Relaxed structures: P6/mmm LaZn5(11-21) on Pmc21 AlGaN2(010) [wurtzite (10-10)]

2 cells of LaZn5(11-21) on 6 of AlGaN2(010), with [1-100] along [100]; the film is strained by +2.1% and +0.6% in the plane and −0.8% along its normal. The learned potential PET-MAD placed the film on the substrate, for up to three pairs of terminations. DFT then relaxed up to 6 Å on each side of the interface, with the rest of the substrate held and the rest of the film rigid, and the same atoms of each slab alone.

The interface (48 Al, 48 Ga, 12 La, 96 N and 60 Zn atoms), relaxed in r2SCAN+rVV10:
264
Lattice="9.4244 0 0 0 10.1755 0 0 0 48" pbc="T T F"
N 0 1.965 7.071
N 3.142 1.965 7.071
N 6.283 1.965 7.071
N 0 7.053 7.071
N 3.142 7.053 7.071
N 6.283 7.053 7.071
Ga 0 0.17 7.284
Ga 3.141 0.17 7.284
Ga 6.282 0.17 7.284
Ga 0 5.258 7.284
Ga 3.141 5.258 7.284
Ga 6.282 5.258 7.284
Al 1.572 2.531 7.833
Al 4.713 2.531 7.833
Al 7.855 2.531 7.833
Al 1.572 7.619 7.833
Al 4.713 7.619 7.833
Al 7.855 7.619 7.833
N 1.571 4.422 7.939
N 4.713 4.422 7.939
N 7.854 4.422 7.939
N 1.571 9.51 7.939
N 4.713 9.51 7.939
N 7.854 9.51 7.939
N 1.57 1.895 9.675
N 4.712 1.895 9.675
N 7.853 1.895 9.675
N 1.57 6.983 9.675
N 4.712 6.983 9.675
N 7.853 6.983 9.675
Al 1.571 0.012 9.759
Al 4.712 0.012 9.759
Al 7.854 0.012 9.759
Al 1.571 5.1 9.759
Al 4.712 5.1 9.759
Al 7.854 5.1 9.759
Ga 0 2.53 10.602
Ga 3.141 2.53 10.602
Ga 6.282 2.53 10.602
N 0 4.499 10.584
N 3.141 4.499 10.584
N 6.282 4.499 10.584
Ga 0 7.618 10.602
Ga 3.141 7.618 10.602
Ga 6.282 7.618 10.602
N 0 9.587 10.584
N 3.141 9.587 10.584
N 6.282 9.587 10.584
Ga 0 0.002 12.442
Ga 3.141 0.002 12.442
Ga 6.283 0.002 12.442
Ga 0 5.09 12.442
Ga 3.141 5.09 12.442
Ga 6.283 5.09 12.442
N 0 1.963 12.471
N 3.141 1.963 12.471
N 6.283 1.963 12.471
N 0 7.051 12.471
N 3.141 7.051 12.471
N 6.283 7.051 12.471
Al 1.571 2.544 13.343
Al 4.712 2.544 13.343
Al 7.854 2.544 13.343
Al 1.571 7.632 13.343
Al 4.712 7.632 13.343
Al 7.854 7.632 13.343
N 1.571 4.433 13.38
N 4.712 4.433 13.38
N 7.854 4.433 13.38
N 1.571 9.52 13.38
N 4.712 9.52 13.38
N 7.854 9.52 13.38
Al 1.571 0 15.145
Al 4.712 0 15.145
Al 7.854 0 15.145
N 1.571 1.889 15.108
N 4.712 1.889 15.108
N 7.854 1.889 15.108
Al 1.571 5.088 15.145
Al 4.712 5.088 15.145
Al 7.854 5.088 15.145
N 1.571 6.976 15.108
N 4.712 6.976 15.108
N 7.854 6.976 15.108
Ga 0 2.546 16.047
Ga 3.141 2.546 16.047
Ga 6.283 2.546 16.047
N 0 4.507 16.018
N 3.141 4.507 16.018
N 6.283 4.507 16.018
Ga 0 7.634 16.047
Ga 3.141 7.634 16.047
Ga 6.283 7.634 16.047
N 0 9.595 16.018
N 3.141 9.595 16.018
N 6.283 9.595 16.018
Ga 0 0.002 17.877
Ga 3.141 0.002 17.877
Ga 6.283 0.002 17.877
N 0 1.963 17.906
N 3.141 1.963 17.906
N 6.283 1.963 17.906
Ga 0 5.09 17.877
Ga 3.141 5.09 17.877
Ga 6.283 5.09 17.877
N 0 7.051 17.906
N 3.141 7.051 17.906
N 6.283 7.051 17.906
Al 1.571 2.544 18.778
Al 4.712 2.544 18.778
Al 7.854 2.544 18.778
N 1.571 4.433 18.816
N 4.712 4.433 18.816
N 7.854 4.433 18.816
Al 1.571 7.632 18.778
Al 4.712 7.632 18.778
Al 7.854 7.632 18.778
N 1.571 9.52 18.816
N 4.712 9.52 18.816
N 7.854 9.52 18.816
N 1.571 1.889 20.543
N 4.712 1.889 20.543
N 7.854 1.889 20.543
N 1.571 6.976 20.543
N 4.712 6.976 20.543
N 7.854 6.976 20.543
Al 1.571 0 20.581
Al 4.712 0 20.581
Al 7.854 0 20.581
Al 1.571 5.088 20.581
Al 4.712 5.088 20.581
Al 7.854 5.088 20.581
Ga 0 2.546 21.482
Ga 3.141 2.546 21.482
Ga 6.283 2.546 21.482
N 0 4.507 21.453
N 3.141 4.507 21.453
N 6.283 4.507 21.453
Ga 0 7.634 21.482
Ga 3.141 7.634 21.482
Ga 6.283 7.634 21.482
N 0 9.595 21.453
N 3.141 9.595 21.453
N 6.283 9.595 21.453
Ga 3.129 0.006 23.299
Ga 6.28 0.003 23.309
Ga 9.413 0.007 23.299
N 3.13 1.964 23.337
N 6.284 1.961 23.338
Ga 0.011 5.095 23.299
Ga 3.144 5.09 23.309
Ga 6.295 5.094 23.299
N 3.14 7.048 23.338
N 6.294 7.051 23.337
N 0 1.964 23.352
N 0 7.052 23.352
Al 7.848 2.546 24.217
Al 1.573 2.554 24.226
Al 4.706 2.55 24.192
N 1.568 4.441 24.246
N 4.728 4.434 24.21
N 7.872 4.436 24.232
Al 1.576 7.634 24.217
Al 4.718 7.638 24.192
Al 7.851 7.641 24.226
N 1.552 9.524 24.231
N 4.696 9.522 24.21
N 7.856 9.528 24.247
N 4.686 1.873 25.947
N 4.738 6.961 25.948
Al 1.528 0.002 25.982
N 1.573 1.892 26.015
N 7.831 1.888 26.001
Al 1.584 5.082 26.02
Al 4.75 5.072 25.981
Al 7.895 5.09 25.983
N 1.593 6.976 26.001
N 7.851 6.98 26.015
Al 4.674 10.159 25.98
Al 7.84 10.17 26.02
N 3.181 4.481 26.789
N 6.322 4.481 26.843
N 3.102 9.569 26.842
N 6.242 9.569 26.789
Ga 6.231 2.514 26.927
Ga 9.407 2.546 26.946
N 0.006 4.52 26.936
Ga 0.017 7.634 26.946
Ga 3.193 7.602 26.927
N 9.418 9.608 26.936
Ga 3.16 2.552 26.99
Ga 6.264 7.64 26.991
Zn 3.293 5.076 28.653
Zn 6.128 10.166 28.652
Zn 0.702 4.834 28.85
Zn 8.717 9.921 28.851
La 6.961 4.863 29.034
La 2.457 9.951 29.032
Zn 4.792 2.203 29.172
Zn 4.626 7.291 29.172
Zn 9.415 2.235 29.364
Zn 0.004 7.322 29.364
Zn 2.444 3.043 30.074
Zn 6.973 8.13 30.072
La 7.072 1.176 31.245
Zn 4.695 3.814 31.249
La 2.346 6.263 31.244
Zn 4.723 8.902 31.249
Zn 9.378 3.806 31.302
Zn 0.039 8.893 31.302
Zn 0.84 1.217 31.42
Zn 3.931 1.265 31.408
Zn 8.577 6.304 31.42
Zn 5.487 6.353 31.409
Zn 7 4.51 32.483
Zn 2.418 9.597 32.482
Zn 4.759 0.136 33.549
Zn 9.39 0.119 33.543
Zn 5.479 2.666 33.532
Zn 8.625 2.669 33.546
Zn 0.027 5.207 33.544
Zn 4.658 5.224 33.548
Zn 0.793 7.757 33.545
Zn 3.938 7.754 33.532
La 2.345 2.766 33.584
La 7.074 7.854 33.585
Zn 7.064 0.886 34.69
Zn 2.352 5.973 34.69
Zn 4.707 1.633 35.816
Zn 9.422 1.634 35.816
Zn 0.781 4.176 35.818
Zn 3.925 4.18 35.818
La 7.065 4.181 35.814
Zn 4.71 6.722 35.816
Zn 9.42 6.721 35.816
La 2.352 9.269 35.814
Zn 5.494 9.264 35.818
Zn 8.637 9.268 35.818
Zn 2.352 2.371 36.935
Zn 7.064 7.458 36.935
La 7.065 0.604 37.986
Zn 0.017 3.096 38.04
Zn 4.682 3.096 38.039
La 2.353 5.692 37.986
Zn 4.729 8.184 38.04
Zn 9.394 8.184 38.039
Zn 0.793 0.57 38.057
Zn 3.908 0.573 38.059
Zn 5.505 5.658 38.057
Zn 8.621 5.661 38.059
Zn 7.06 3.87 39.234
Zn 2.348 8.958 39.234
La 2.348 2.056 40.31
Zn 5.512 2.072 40.332
Zn 8.605 2.073 40.338
Zn 0.026 4.514 40.27
Zn 4.647 4.509 40.262
La 7.06 7.144 40.31
Zn 0.799 7.16 40.332
Zn 3.893 7.161 40.338
Zn 4.739 9.602 40.27
Zn 9.36 9.597 40.262
Zn 7.048 0.084 40.99
Zn 2.336 5.172 40.99

The strained slab of P6/mmm LaZn5(11-21) alone (12 La and 60 Zn atoms), relaxed in r2SCAN+rVV10:
72
Lattice="9.4244 0 0 0 10.1755 0 0 0 25.6" pbc="T T F"
Zn 0.877 4.772 6.78
Zn 3.832 4.77 6.78
Zn 5.589 9.859 6.78
Zn 8.544 9.857 6.78
Zn 4.736 2.279 6.939
Zn 9.397 2.279 6.939
La 7.066 4.886 6.924
Zn 0.023 7.367 6.939
Zn 4.685 7.367 6.939
La 2.354 9.974 6.924
Zn 2.354 2.966 7.913
Zn 7.066 8.053 7.913
La 7.067 1.232 9.047
La 2.355 6.32 9.047
Zn 4.77 3.781 9.094
Zn 9.365 3.781 9.094
Zn 0.057 8.869 9.094
Zn 4.653 8.869 9.094
Zn 0.781 1.222 9.162
Zn 3.928 1.221 9.161
Zn 5.493 6.309 9.162
Zn 8.64 6.309 9.161
Zn 7.067 4.505 10.235
Zn 2.355 9.593 10.235
Zn 5.489 2.687 11.35
Zn 8.646 2.687 11.349
La 2.356 2.754 11.337
Zn 0.777 7.775 11.35
Zn 3.934 7.775 11.349
La 7.068 7.842 11.337
Zn 4.739 0.149 11.356
Zn 9.397 0.149 11.355
Zn 0.026 5.237 11.356
Zn 4.685 5.237 11.355
Zn 7.068 0.884 12.472
Zn 2.356 5.972 12.472
Zn 0.001 1.633 13.598
Zn 4.711 1.631 13.598
Zn 0.785 4.175 13.6
Zn 3.929 4.178 13.6
La 7.068 4.18 13.596
Zn 4.713 6.721 13.598
Zn 9.423 6.719 13.598
La 2.356 9.268 13.596
Zn 5.497 9.263 13.6
Zn 8.641 9.266 13.6
Zn 2.355 2.369 14.717
Zn 7.067 7.457 14.717
Zn 0.797 0.569 15.839
Zn 3.912 0.572 15.841
La 7.069 0.603 15.768
Zn 0.021 3.095 15.822
Zn 4.686 3.095 15.822
La 2.357 5.691 15.768
Zn 5.509 5.657 15.839
Zn 8.624 5.66 15.841
Zn 4.733 8.182 15.822
Zn 9.398 8.182 15.822
Zn 7.063 3.869 17.016
Zn 2.351 8.957 17.016
Zn 4.651 4.508 18.044
Zn 9.363 9.595 18.044
La 2.352 2.054 18.092
Zn 5.515 2.071 18.114
Zn 8.609 2.072 18.12
Zn 0.03 4.513 18.052
La 7.064 7.142 18.092
Zn 0.803 7.159 18.114
Zn 3.896 7.159 18.12
Zn 4.742 9.6 18.052
Zn 7.052 0.082 18.772
Zn 2.34 5.17 18.772

The interface (48 Al, 48 Ga, 12 La, 96 N and 60 Zn atoms), relaxed in r2SCAN+rVV10:
264
Lattice="9.4244 0 0 0 10.1755 0 0 0 48" pbc="T T F"
N 0 1.965 7.305
N 3.142 1.965 7.305
N 6.283 1.965 7.305
N 0 7.053 7.305
N 3.142 7.053 7.305
N 6.283 7.053 7.305
Ga 0 0.17 7.519
Ga 3.141 0.17 7.519
Ga 6.282 0.17 7.519
Ga 0 5.258 7.519
Ga 3.141 5.258 7.519
Ga 6.282 5.258 7.519
Al 1.572 2.531 8.068
Al 4.713 2.531 8.068
Al 7.855 2.531 8.068
Al 1.572 7.619 8.068
Al 4.713 7.619 8.068
Al 7.855 7.619 8.068
N 1.571 4.422 8.174
N 4.713 4.422 8.174
N 7.854 4.422 8.174
N 1.571 9.51 8.174
N 4.713 9.51 8.174
N 7.854 9.51 8.174
N 1.57 1.895 9.909
N 4.712 1.895 9.909
N 7.853 1.895 9.909
N 1.57 6.983 9.909
N 4.712 6.983 9.909
N 7.853 6.983 9.909
Al 1.571 0.012 9.993
Al 4.712 0.012 9.993
Al 7.854 0.012 9.993
Al 1.571 5.1 9.993
Al 4.712 5.1 9.993
Al 7.854 5.1 9.993
Ga 0 2.53 10.837
Ga 3.141 2.53 10.837
Ga 6.282 2.53 10.837
N 0 4.499 10.819
N 3.141 4.499 10.819
N 6.282 4.499 10.819
Ga 0 7.618 10.837
Ga 3.141 7.618 10.837
Ga 6.282 7.618 10.837
N 0 9.587 10.819
N 3.141 9.587 10.819
N 6.282 9.587 10.819
Ga 0 0.002 12.677
Ga 3.141 0.002 12.677
Ga 6.283 0.002 12.677
N 0 1.963 12.706
N 3.141 1.963 12.706
N 6.283 1.963 12.706
Ga 0 5.09 12.677
Ga 3.141 5.09 12.677
Ga 6.283 5.09 12.677
N 0 7.051 12.706
N 3.141 7.051 12.706
N 6.283 7.051 12.706
Al 1.571 2.544 13.578
Al 4.712 2.544 13.578
Al 7.854 2.544 13.578
N 1.571 4.433 13.615
N 4.712 4.433 13.615
N 7.854 4.433 13.615
Al 1.571 7.632 13.578
Al 4.712 7.632 13.578
Al 7.854 7.632 13.578
N 1.571 9.52 13.615
N 4.712 9.52 13.615
N 7.854 9.52 13.615
N 1.571 1.889 15.343
N 4.712 1.889 15.343
N 7.854 1.889 15.343
N 1.571 6.976 15.343
N 4.712 6.976 15.343
N 7.854 6.976 15.343
Al 1.571 0 15.38
Al 4.712 0 15.38
Al 7.854 0 15.38
Al 1.571 5.088 15.38
Al 4.712 5.088 15.38
Al 7.854 5.088 15.38
Ga 0 2.546 16.281
Ga 3.141 2.546 16.281
Ga 6.283 2.546 16.281
N 0 4.507 16.252
N 3.141 4.507 16.252
N 6.283 4.507 16.252
Ga 0 7.634 16.281
Ga 3.141 7.634 16.281
Ga 6.283 7.634 16.281
N 0 9.595 16.252
N 3.141 9.595 16.252
N 6.283 9.595 16.252
Ga 0 0.002 18.112
Ga 3.141 0.002 18.112
Ga 6.283 0.002 18.112
N 0 1.963 18.141
N 3.141 1.963 18.141
N 6.283 1.963 18.141
Ga 0 5.09 18.112
Ga 3.141 5.09 18.112
Ga 6.283 5.09 18.112
N 0 7.051 18.141
N 3.141 7.051 18.141
N 6.283 7.051 18.141
Al 1.571 2.544 19.013
Al 4.712 2.544 19.013
Al 7.854 2.544 19.013
Al 1.571 7.632 19.013
Al 4.712 7.632 19.013
Al 7.854 7.632 19.013
N 1.571 4.433 19.05
N 4.712 4.433 19.05
N 7.854 4.433 19.05
N 1.571 9.52 19.05
N 4.712 9.52 19.05
N 7.854 9.52 19.05
Al 1.571 0 20.815
Al 4.712 0 20.815
Al 7.854 0 20.815
N 1.571 1.889 20.778
N 4.712 1.889 20.778
N 7.854 1.889 20.778
Al 1.571 5.088 20.815
Al 4.712 5.088 20.815
Al 7.854 5.088 20.815
N 1.571 6.976 20.778
N 4.712 6.976 20.778
N 7.854 6.976 20.778
Ga 0 2.546 21.716
Ga 3.141 2.546 21.716
Ga 6.283 2.546 21.716
N 0 4.507 21.687
N 3.141 4.507 21.687
N 6.283 4.507 21.687
Ga 0 7.634 21.716
Ga 3.141 7.634 21.716
Ga 6.283 7.634 21.716
N 0 9.595 21.687
N 3.141 9.595 21.687
N 6.283 9.595 21.687
Ga 0.015 0 23.545
Ga 3.157 0.001 23.544
Ga 6.28 0.002 23.549
Ga 0.004 5.09 23.549
Ga 3.127 5.089 23.544
Ga 6.269 5.088 23.545
N 0.018 1.958 23.566
N 3.135 1.958 23.577
N 6.277 1.962 23.566
N 0.007 7.05 23.566
N 3.149 7.046 23.577
N 6.266 7.046 23.566
Al 4.704 2.539 24.441
Al 7.867 2.552 24.402
N 7.847 4.435 24.45
Al 1.58 7.627 24.441
Al 7.842 7.639 24.403
N 7.861 9.523 24.449
Al 1.571 2.547 24.468
N 1.571 4.434 24.5
N 4.688 4.432 24.478
Al 4.713 7.635 24.468
N 1.597 9.519 24.478
N 4.713 9.521 24.5
N 7.87 1.874 26.146
N 7.839 6.962 26.147
Al 1.629 0.004 26.242
N 4.714 1.863 26.208
Al 4.656 5.092 26.243
Al 7.843 5.08 26.231
N 1.571 6.951 26.209
Al 7.867 10.167 26.231
N 1.576 1.89 26.255
Al 1.56 5.052 26.298
N 4.709 6.978 26.255
Al 4.725 10.14 26.299
Ga 6.341 2.602 27.023
Ga 9.368 7.69 27.025
N 6.253 4.524 27.054
N 9.381 4.454 27.081
N 6.329 9.542 27.08
N 0.033 9.612 27.053
Ga 3.155 2.534 27.225
Ga 9.392 2.508 27.201
N 3.137 4.497 27.219
Ga 3.13 7.623 27.225
Ga 6.317 7.597 27.2
N 3.148 9.586 27.221
Zn 5.362 1.609 29.004
Zn 0.939 6.699 29.002
Zn 9.089 4.534 29.097
Zn 6.633 9.62 29.096
Zn 2.418 4.619 29.234
Zn 3.878 9.708 29.238
La 5.621 4.727 29.329
La 0.679 9.817 29.326
Zn 7.856 2.094 29.477
Zn 7.871 7.183 29.477
Zn 3.092 2.087 29.679
Zn 3.209 7.173 29.679
Zn 0.811 2.785 30.592
Zn 5.491 7.871 30.589
Zn 7.862 3.571 31.615
Zn 7.864 8.659 31.615
Zn 2.349 0.936 31.732
Zn 8.606 1.022 31.743
Zn 3.231 3.549 31.709
Zn 3.954 6.025 31.733
Zn 7.122 6.111 31.742
Zn 3.071 8.637 31.708
La 5.501 0.842 31.786
La 0.803 5.929 31.785
Zn 5.566 4.273 32.848
Zn 0.737 9.361 32.848
La 0.795 2.438 33.954
Zn 3.937 2.433 33.957
Zn 7.081 2.437 33.958
Zn 3.15 4.978 33.955
Zn 7.865 4.979 33.956
Zn 2.368 7.525 33.958
La 5.508 7.526 33.954
Zn 8.649 7.521 33.957
Zn 3.153 10.066 33.956
Zn 7.863 10.065 33.955
Zn 5.508 0.643 35.082
Zn 0.795 5.73 35.082
Zn 3.154 1.366 36.172
Zn 7.857 1.366 36.172
Zn 2.372 3.927 36.19
La 5.505 3.87 36.176
Zn 8.639 3.924 36.187
Zn 3.145 6.454 36.172
Zn 7.866 6.454 36.172
La 0.793 8.958 36.176
Zn 3.926 9.012 36.187
Zn 7.084 9.015 36.19
Zn 0.792 2.117 37.288
Zn 5.504 7.205 37.288
Zn 2.327 0.291 38.372
Zn 8.678 0.289 38.372
Zn 3.118 2.805 38.41
Zn 7.891 2.806 38.409
Zn 3.966 5.377 38.372
Zn 7.039 5.378 38.372
Zn 3.179 7.894 38.409
Zn 7.83 7.893 38.41
La 5.506 0.309 38.456
La 0.794 5.397 38.456
Zn 5.503 3.591 39.626
Zn 0.79 8.679 39.626
La 0.79 1.776 40.626
Zn 3.043 4.284 40.566
Zn 7.954 4.291 40.569
La 5.503 6.864 40.626
Zn 3.242 9.379 40.569
Zn 7.755 9.372 40.566
Zn 3.998 1.756 40.716
Zn 7.004 1.762 40.724
Zn 2.292 6.85 40.724
Zn 8.711 6.843 40.716

The strained slab of P6/mmm LaZn5(11-21) alone (12 La and 60 Zn atoms), relaxed in r2SCAN+rVV10:
72
Lattice="9.4244 0 0 0 10.1755 0 0 0 25.6" pbc="T T F"
Zn 5.521 1.388 6.795
Zn 0.809 6.475 6.795
Zn 2.301 4.466 7.45
Zn 7.012 9.554 7.449
Zn 3.232 2.062 7.537
Zn 7.811 2.061 7.537
Zn 8.74 4.468 7.451
La 5.521 4.586 7.474
Zn 3.098 7.149 7.537
Zn 7.944 7.149 7.537
Zn 4.028 9.556 7.451
La 0.808 9.673 7.474
Zn 0.809 2.641 8.496
Zn 5.521 7.729 8.496
Zn 2.396 0.919 9.737
Zn 8.648 0.919 9.738
Zn 3.247 3.47 9.742
Zn 7.797 3.471 9.742
Zn 3.935 6.007 9.738
Zn 7.108 6.007 9.737
Zn 3.085 8.559 9.742
Zn 7.959 8.558 9.742
La 5.523 0.88 9.818
La 0.81 5.967 9.818
Zn 5.521 4.247 10.888
Zn 0.809 9.335 10.888
La 0.81 2.411 12
Zn 3.951 2.406 12.004
Zn 7.095 2.409 12.004
Zn 3.165 4.95 12.002
Zn 7.879 4.952 12.002
Zn 2.383 7.497 12.004
La 5.522 7.499 12
Zn 8.663 7.494 12.004
Zn 3.167 10.039 12.002
Zn 7.877 10.038 12.002
Zn 5.522 0.615 13.129
Zn 0.81 5.703 13.129
Zn 3.168 1.339 14.218
Zn 7.872 1.339 14.219
La 5.52 3.843 14.223
Zn 2.387 3.9 14.236
Zn 8.653 3.897 14.233
Zn 3.159 6.427 14.219
Zn 7.881 6.426 14.218
La 0.808 8.93 14.223
Zn 3.941 8.985 14.233
Zn 7.099 8.988 14.236
Zn 0.806 2.09 15.334
Zn 5.518 7.177 15.334
Zn 2.342 0.263 16.419
Zn 8.693 0.262 16.418
Zn 3.981 5.35 16.418
Zn 7.054 5.351 16.419
La 5.52 0.282 16.502
Zn 3.132 2.778 16.456
Zn 7.905 2.779 16.456
La 0.808 5.369 16.502
Zn 3.193 7.867 16.456
Zn 7.844 7.865 16.456
Zn 5.517 3.564 17.672
Zn 0.805 8.652 17.672
Zn 3.057 4.257 18.613
Zn 7.969 4.264 18.616
Zn 7.77 9.345 18.613
Zn 3.256 9.352 18.616
La 0.805 1.749 18.673
La 5.517 6.836 18.673
Zn 4.013 1.728 18.763
Zn 7.019 1.735 18.77
Zn 2.306 6.822 18.77
Zn 8.725 6.816 18.763
